Relaxed surfaces of Mg3Pd2 (P4/mbm)

Miller indices refer to the conventional cell with roughly a = 7.3 Å, c = 3.3 Å. A slab's termination, or an adsorbate's site, needn't be the most stable one. Unless it was free, the lattice is the bulk crystal's, which may come from another functional.

A (201) slab (18 Mg and 12 Pd atoms), relaxed in RPBE:
30
Lattice="7.2802 0 0 0 10.1489 0 0 0 20.8525" pbc="T T F"
Mg 4.583 4.347 7.432
Mg 6.337 9.422 7.432
Pd 6.12 2.09 7.477
Pd 4.8 7.165 7.477
Mg 3.663 1.107 7.832
Mg 7.258 6.182 7.832
Mg 1.209 3.229 8.386
Mg 2.431 8.304 8.386
Pd 1.101 0.516 8.641
Pd 2.54 5.591 8.641
Pd 6.23 4.267 9.617
Pd 4.69 9.342 9.617
Mg 6.2 1.489 10.013
Mg 4.721 6.563 10.013
Mg 3.64 3.547 10.426
Mg 0 8.621 10.426
Mg 2.56 0.531 10.84
Mg 1.08 5.605 10.84
Pd 1.05 2.827 11.236
Pd 2.59 7.901 11.236
Pd 4.741 1.503 12.212
Pd 6.18 6.578 12.212
Mg 6.071 3.865 12.466
Mg 4.849 8.939 12.466
Mg 0.022 0.912 13.02
Mg 3.618 5.987 13.02
Mg 2.697 2.747 13.421
Pd 1.16 5.004 13.375
Mg 0.943 7.821 13.421
Pd 2.48 10.078 13.375

A (201) slab with C added as an adsorbate (1 C, 18 Mg and 12 Pd atoms), relaxed in RPBE with the first 16 atoms held:
31
Lattice="7.2802 0 0 0 10.1489 0 0 0 20.8525" pbc="T T F"
Pd 6.12 2.09 6.227
Mg 4.583 4.347 6.182
Pd 4.8 7.165 6.227
Mg 6.337 9.422 6.182
Mg 3.663 1.107 6.582
Mg 7.258 6.182 6.582
Mg 1.209 3.229 7.136
Mg 2.431 8.304 7.136
Pd 1.101 0.516 7.391
Pd 2.54 5.591 7.391
Pd 6.23 4.267 8.367
Pd 4.69 9.342 8.367
Mg 6.2 1.489 8.763
Mg 4.721 6.563 8.763
Mg 3.64 3.547 9.176
Mg 0 8.621 9.176
Mg 2.572 0.544 9.54
Mg 1.118 5.582 9.618
Pd 1.081 2.801 10.014
Pd 2.574 7.92 9.961
Pd 6.213 6.511 10.926
Pd 4.731 1.469 10.958
Mg 6.021 3.849 11.191
Mg 4.959 8.896 11.347
Mg 0.005 0.979 11.796
Mg 3.585 6.113 12.006
C 2.945 8.229 12.027
Pd 2.469 0.015 12.075
Mg 2.777 2.845 12.197
Pd 1.089 4.911 12.159
Mg 0.838 7.717 12.3

A (201) slab with C added as an adsorbate (1 C, 18 Mg and 12 Pd atoms), relaxed in RPBE with the first 16 atoms held:
31
Lattice="7.2802 0 0 0 10.1489 0 0 0 20.8525" pbc="T T F"
Pd 6.12 2.09 6.227
Mg 4.583 4.347 6.182
Pd 4.8 7.165 6.227
Mg 6.337 9.422 6.182
Mg 3.663 1.107 6.582
Mg 7.258 6.182 6.582
Mg 1.209 3.229 7.136
Mg 2.431 8.304 7.136
Pd 1.101 0.516 7.391
Pd 2.54 5.591 7.391
Pd 6.23 4.267 8.367
Pd 4.69 9.342 8.367
Mg 6.2 1.489 8.763
Mg 4.721 6.563 8.763
Mg 3.64 3.547 9.176
Mg 0 8.621 9.176
Mg 2.559 0.478 9.594
Mg 1.082 5.514 9.585
Pd 2.631 7.806 9.881
Pd 1.052 2.724 10.003
Pd 4.665 1.63 10.927
Pd 6.266 6.643 11.023
Mg 6.166 3.834 11.228
Mg 4.673 9.005 11.227
C 6.772 8.586 11.409
Mg 7.21 0.578 11.654
Mg 3.707 5.894 11.684
Pd 1.218 5.078 12.133
Pd 2.554 0.158 12.198
Mg 2.629 2.842 12.203
Mg 1.316 7.854 12.27

A (201) slab with C added as an adsorbate (1 C, 18 Mg and 12 Pd atoms), relaxed in RPBE with the first 16 atoms held:
31
Lattice="7.2802 0 0 0 10.1489 0 0 0 20.8525" pbc="T T F"
Pd 6.12 2.09 6.227
Mg 4.583 4.347 6.182
Pd 4.8 7.165 6.227
Mg 6.337 9.422 6.182
Mg 3.663 1.107 6.582
Mg 7.258 6.182 6.582
Mg 1.209 3.229 7.136
Mg 2.431 8.304 7.136
Pd 1.101 0.516 7.391
Pd 2.54 5.591 7.391
Pd 6.23 4.267 8.367
Pd 4.69 9.342 8.367
Mg 6.2 1.489 8.763
Mg 4.721 6.563 8.763
Mg 3.64 3.547 9.176
Mg 0 8.621 9.176
Mg 2.586 0.451 9.595
Mg 1.137 5.523 9.609
Pd 2.557 7.851 9.947
Pd 1.105 2.711 10.033
Pd 6.192 6.366 10.936
Pd 4.861 1.198 10.961
C 2.372 4.122 11.039
Mg 6.025 3.647 11.197
Mg 4.872 8.692 11.225
Mg 3.608 5.832 11.647
Mg 0.095 0.724 11.783
Mg 0.904 7.672 12.145
Pd 2.526 9.845 12.115
Mg 2.898 2.381 12.286
Pd 0.985 4.857 12.265

A (201) slab with CH3 added as an adsorbate (1 C, 3 H, 18 Mg and 12 Pd atoms), relaxed in RPBE with the first 16 atoms held:
34
Lattice="7.2802 0 0 0 10.1489 0 0 0 20.8525" pbc="T T F"
Pd 6.12 2.09 6.227
Mg 4.583 4.347 6.182
Pd 4.8 7.165 6.227
Mg 6.337 9.422 6.182
Mg 3.663 1.107 6.582
Mg 7.258 6.182 6.582
Mg 1.209 3.229 7.136
Mg 2.431 8.304 7.136
Pd 1.101 0.516 7.391
Pd 2.54 5.591 7.391
Pd 6.23 4.267 8.367
Pd 4.69 9.342 8.367
Mg 6.2 1.489 8.763
Mg 4.721 6.563 8.763
Mg 3.64 3.547 9.176
Mg 0 8.621 9.176
Mg 2.563 0.511 9.588
Mg 1.092 5.582 9.627
Pd 1.068 2.808 9.939
Pd 2.589 7.879 10.003
Pd 4.707 1.558 10.972
Pd 6.205 6.571 10.982
Mg 6.131 3.887 11.191
Mg 4.833 8.954 11.211
Mg 7.276 0.932 11.759
Mg 3.636 6.014 11.798
Pd 2.469 0.006 12.134
Mg 0.918 7.915 12.149
Mg 2.631 2.826 12.172
Pd 1.192 5.124 12.259
C 2.669 4.658 13.923
H 3.53 5.315 14.149
H 3.048 3.656 14.224
H 1.903 4.903 14.678

A (201) slab with CH3 added as an adsorbate (1 C, 3 H, 18 Mg and 12 Pd atoms), relaxed in RPBE with the first 16 atoms held:
34
Lattice="7.2802 0 0 0 10.1489 0 0 0 20.8525" pbc="T T F"
Pd 6.12 2.09 6.227
Mg 4.583 4.347 6.182
Pd 4.8 7.165 6.227
Mg 6.337 9.422 6.182
Mg 3.663 1.107 6.582
Mg 7.258 6.182 6.582
Mg 1.209 3.229 7.136
Mg 2.431 8.304 7.136
Pd 1.101 0.516 7.391
Pd 2.54 5.591 7.391
Pd 6.23 4.267 8.367
Pd 4.69 9.342 8.367
Mg 6.2 1.489 8.763
Mg 4.721 6.563 8.763
Mg 3.64 3.547 9.176
Mg 0 8.621 9.176
Mg 2.554 0.499 9.61
Mg 1.085 5.594 9.584
Pd 1.071 2.798 9.974
Pd 2.566 7.929 10.036
Pd 4.769 1.436 10.925
Pd 6.161 6.495 10.954
Mg 6.082 3.794 11.226
Mg 4.838 8.875 11.211
Mg 0.035 0.834 11.689
Mg 3.615 5.939 11.783
Pd 1.181 4.909 12.092
Mg 2.688 2.596 12.184
Mg 0.916 7.7 12.173
Pd 2.432 9.981 12.217
C 2.236 1.049 14.062
H 2.876 1.923 14.324
H 1.225 1.299 14.42
H 2.628 0.25 14.712
